Relaxed structures: P63/mmc WS2(0001) on P4/nmm LaOF(101)

7 cells of WS2(0001) on 2 of LaOF(101), with [1-540] along [010]; the film is strained by −2.5% and −3.1% in the plane and +2.0% along its normal. The learned potential PET-MAD placed the film on the substrate, for up to three pairs of terminations. DFT then relaxed up to 6 Å on each side of the interface, with the rest of the substrate held and the rest of the film rigid, and the same atoms of each slab alone.

The interface (24 F, 24 La, 24 O, 56 S and 28 W atoms), relaxed in r2SCAN+rVV10:
156
Lattice="-8.1174 0 0 -4.0587 -7.0767 0 0 0 56" pbc="T T F"
O -10.146 -5.754 6.591
O -6.087 -5.754 6.591
F -8.113 -2.167 6.607
F -4.054 -2.167 6.607
La -8.114 -6.723 7.273
La -4.055 -6.723 7.273
La -10.148 -3.556 7.48
La -6.089 -3.556 7.48
O -8.116 -4.578 8.231
O -4.058 -4.578 8.231
F -6.087 -1.022 8.262
F -2.028 -1.022 8.262
F -8.115 -6.931 9.834
F -4.056 -6.931 9.834
O -6.088 -3.411 9.849
O -2.029 -3.411 9.849
La -8.117 -4.425 10.584
La -4.059 -4.425 10.584
La -6.092 -1.215 10.803
La -2.033 -1.215 10.803
F -10.147 -5.773 11.531
F -6.088 -5.773 11.531
O -8.117 -2.234 11.531
O -4.059 -2.234 11.531
F -8.117 -4.609 13.193
F -4.059 -4.609 13.193
O -6.088 -1.071 13.193
O -2.029 -1.071 13.193
La -8.117 -2.098 13.913
La -4.059 -2.098 13.913
La -10.147 -5.956 14.136
La -6.088 -5.956 14.136
O -8.117 -6.983 14.856
O -4.059 -6.983 14.856
F -6.088 -3.445 14.856
F -2.029 -3.445 14.856
O -10.147 -5.819 16.518
O -6.088 -5.819 16.518
F -8.117 -2.281 16.518
F -4.059 -2.281 16.518
La -8.117 -6.847 17.238
La -4.059 -6.847 17.238
La -10.147 -3.628 17.461
La -6.088 -3.628 17.461
O -8.117 -4.656 18.18
O -4.059 -4.656 18.18
F -6.088 -1.117 18.18
F -2.029 -1.117 18.18
F -8.117 -7.03 19.843
F -4.059 -7.03 19.843
O -6.088 -3.492 19.843
O -2.029 -3.492 19.843
La -8.119 -4.52 20.571
La -4.059 -4.519 20.571
La -6.089 -1.298 20.78
La -2.031 -1.299 20.775
F -10.144 -5.877 21.53
F -6.094 -5.872 21.532
O -8.119 -2.321 21.519
O -4.06 -2.318 21.515
F -8.137 -4.715 23.11
F -4.047 -4.724 23.094
O -6.096 -1.151 23.145
O -2.029 -1.155 23.136
La -8.124 -2.179 23.872
La -4.058 -2.185 23.875
La -10.152 -6.077 24.079
La -6.094 -6.077 24.067
F -6.078 -3.607 24.627
O -8.119 -7.051 24.748
O -4.064 -7.037 24.743
F -2.056 -3.569 24.69
S -6.892 -6.226 27.493
S -4.004 -5.22 27.487
S -9.213 -4.215 27.497
S -6.33 -3.198 27.512
S -3.427 -2.193 27.485
S -8.639 -1.194 27.494
S -5.751 -0.166 27.485
W -11.548 -6.909 29.082
W -8.642 -5.9 29.083
W -5.741 -4.883 29.096
W -2.845 -3.877 29.085
W -8.066 -2.866 29.104
W -5.167 -1.849 29.087
W -2.265 -0.844 29.08
S -6.902 -6.238 30.68
S -3.999 -5.224 30.683
S -9.224 -4.221 30.686
S -6.318 -3.198 30.693
S -3.423 -2.19 30.677
S -8.646 -1.176 30.686
S -5.746 -0.167 30.679
S -11.564 -6.918 33.804
S -8.665 -5.907 33.804
S -5.766 -4.896 33.804
S -2.867 -3.885 33.804
S -8.085 -2.874 33.804
S -5.186 -1.863 33.804
S -2.287 -0.852 33.804
W -6.924 -6.245 35.395
W -4.024 -5.234 35.395
W -9.243 -4.223 35.395
W -6.344 -3.212 35.395
W -3.445 -2.201 35.395
W -8.663 -1.19 35.395
W -5.764 -0.18 35.395
S -11.564 -6.918 36.988
S -8.665 -5.907 36.988
S -5.766 -4.896 36.988
S -2.867 -3.885 36.988
S -8.085 -2.874 36.988
S -5.186 -1.863 36.988
S -2.287 -0.852 36.988
S -6.925 -6.246 40.142
S -4.026 -5.235 40.142
S -9.244 -4.224 40.142
S -6.345 -3.213 40.142
S -3.446 -2.202 40.142
S -8.665 -1.191 40.142
S -5.766 -0.18 40.142
W -11.566 -6.918 41.733
W -8.667 -5.907 41.733
W -5.768 -4.896 41.733
W -2.869 -3.885 41.733
W -8.087 -2.874 41.733
W -5.188 -1.864 41.733
W -2.289 -0.853 41.733
S -6.925 -6.246 43.324
S -4.026 -5.235 43.324
S -9.244 -4.224 43.324
S -6.345 -3.213 43.324
S -3.446 -2.202 43.324
S -8.664 -1.191 43.324
S -5.765 -0.18 43.324
S -11.569 -6.912 46.386
S -8.67 -5.901 46.386
S -5.771 -4.89 46.386
S -2.872 -3.879 46.386
S -8.091 -2.868 46.386
S -5.191 -1.857 46.386
S -2.292 -0.846 46.386
W -6.929 -6.24 47.979
W -4.03 -5.229 47.979
W -9.248 -4.218 47.979
W -6.349 -3.208 47.979
W -3.45 -2.197 47.979
W -8.668 -1.186 47.979
W -5.769 -0.175 47.979
S -11.567 -6.913 49.572
S -8.668 -5.902 49.572
S -5.769 -4.891 49.572
S -2.87 -3.88 49.572
S -8.088 -2.869 49.572
S -5.189 -1.858 49.572
S -2.29 -0.847 49.572

The strained slab of P63/mmc WS2(0001) alone (56 S and 28 W atoms), relaxed in r2SCAN+rVV10:
84
Lattice="-8.1174 0 0 -4.0587 -7.0767 0 0 0 35.84" pbc="T T F"
S -6.923 -6.255 6.912
S -4.024 -5.244 6.912
S -9.242 -4.233 6.912
S -6.343 -3.222 6.912
S -3.443 -2.212 6.912
S -8.662 -1.2 6.912
S -5.763 -0.19 6.912
W -11.565 -6.928 8.504
W -8.666 -5.918 8.504
W -5.767 -4.907 8.504
W -2.868 -3.896 8.504
W -8.086 -2.885 8.504
W -5.187 -1.874 8.504
W -2.288 -0.863 8.504
S -6.924 -6.255 10.096
S -4.025 -5.244 10.096
S -9.243 -4.234 10.096
S -6.343 -3.222 10.096
S -3.445 -2.212 10.096
S -8.663 -1.2 10.096
S -5.764 -0.19 10.096
S -11.568 -6.916 13.16
S -8.669 -5.905 13.16
S -5.77 -4.894 13.16
S -2.871 -3.883 13.16
S -8.089 -2.872 13.16
S -5.19 -1.861 13.16
S -2.291 -0.85 13.16
W -6.927 -6.243 14.752
W -4.028 -5.232 14.752
W -9.247 -4.221 14.752
W -6.347 -3.21 14.752
W -3.448 -2.199 14.752
W -8.667 -1.188 14.752
W -5.768 -0.177 14.752
S -11.568 -6.916 16.345
S -8.669 -5.905 16.345
S -5.77 -4.894 16.345
S -2.871 -3.883 16.345
S -8.089 -2.872 16.345
S -5.19 -1.861 16.345
S -2.291 -0.85 16.345
S -6.929 -6.244 19.498
S -4.03 -5.233 19.498
S -9.248 -4.222 19.498
S -6.349 -3.211 19.498
S -3.45 -2.2 19.498
S -8.668 -1.189 19.498
S -5.769 -0.178 19.498
W -11.57 -6.916 21.089
W -8.671 -5.905 21.089
W -5.772 -4.894 21.089
W -2.873 -3.883 21.089
W -8.091 -2.872 21.089
W -5.192 -1.861 21.089
W -2.293 -0.851 21.089
S -6.928 -6.244 22.68
S -4.029 -5.232 22.68
S -9.248 -4.221 22.68
S -6.349 -3.211 22.68
S -3.45 -2.2 22.68
S -8.668 -1.189 22.68
S -5.769 -0.178 22.68
S -11.573 -6.91 25.743
S -8.674 -5.899 25.743
S -5.775 -4.888 25.743
S -2.876 -3.877 25.743
S -8.094 -2.866 25.743
S -5.195 -1.855 25.743
S -2.296 -0.844 25.743
W -6.932 -6.238 27.335
W -4.033 -5.227 27.335
W -9.252 -4.216 27.335
W -6.353 -3.205 27.335
W -3.454 -2.195 27.335
W -8.672 -1.183 27.335
W -5.773 -0.173 27.335
S -11.571 -6.911 28.928
S -8.672 -5.9 28.928
S -5.773 -4.889 28.928
S -2.874 -3.878 28.928
S -8.092 -2.867 28.928
S -5.193 -1.856 28.928
S -2.294 -0.845 28.928
